Relaxed structures from a DFT study of gaseous VMe4; name: tetramethylvanadium

They can include metastable forms and fragments. An ion may have rearranged or come apart. Learned potentials proposed many of the starting structures.

The neutral form of VMe4 (4 C, 12 H and 1 V atoms, doublet), relaxed in ωB97X-D3(BJ):
17
pbc="F F F"
V 0 0 0
C 0.174 1.347 -1.475
H 0.307 0.882 -2.467
H 1.096 1.906 -1.218
H -0.67 2.056 -1.51
C -0.123 0.887 1.794
H -1.017 1.535 1.71
H -0.283 0.17 2.617
H 0.752 1.52 2.02
C -1.661 -1.043 -0.419
H -1.731 -1.777 0.408
H -1.593 -1.592 -1.373
H -2.571 -0.419 -0.416
C 1.61 -1.192 0.1
H 1.511 -1.983 0.862
H 2.547 -0.633 0.266
H 1.652 -1.666 -0.9

The cation of VMe4 (4 C, 12 H and 1 V atoms, charge +1, singlet), relaxed in ωB97X-D3(BJ):
17
pbc="F F F"
V 0.009 -0.004 -0.001
C 0.219 1.319 -1.406
H -0.176 0.888 -2.343
H 1.293 1.552 -1.505
H -0.353 2.218 -1.117
C -0.17 0.901 1.707
H -1.232 1.175 1.836
H 0.155 0.207 2.502
H 0.467 1.802 1.687
C -1.597 -1.042 -0.338
H -1.95 -1.444 0.628
H -1.341 -1.86 -1.033
H -2.351 -0.37 -0.782
C 1.552 -1.179 0.037
H 1.21 -2.183 0.344
H 2.276 -0.772 0.763
H 1.988 -1.207 -0.978

The anion of VMe4 (4 C, 12 H and 1 V atoms, charge -1, triplet), relaxed in ωB97X-D3(BJ):
17
pbc="F F F"
V 0 0 0
C 0.217 1.439 -1.533
H 0.329 0.963 -2.53
H 1.11 2.079 -1.372
H -0.664 2.113 -1.589
C -0.219 0.98 1.86
H -1.113 1.638 1.873
H -0.332 0.255 2.693
H 0.66 1.615 2.095
C -1.711 -1.181 -0.38
H -1.859 -1.951 0.406
H -1.634 -1.714 -1.35
H -2.634 -0.566 -0.416
C 1.713 -1.238 0.053
H 1.634 -2.012 0.844
H 2.635 -0.654 0.256
H 1.866 -1.767 -0.911
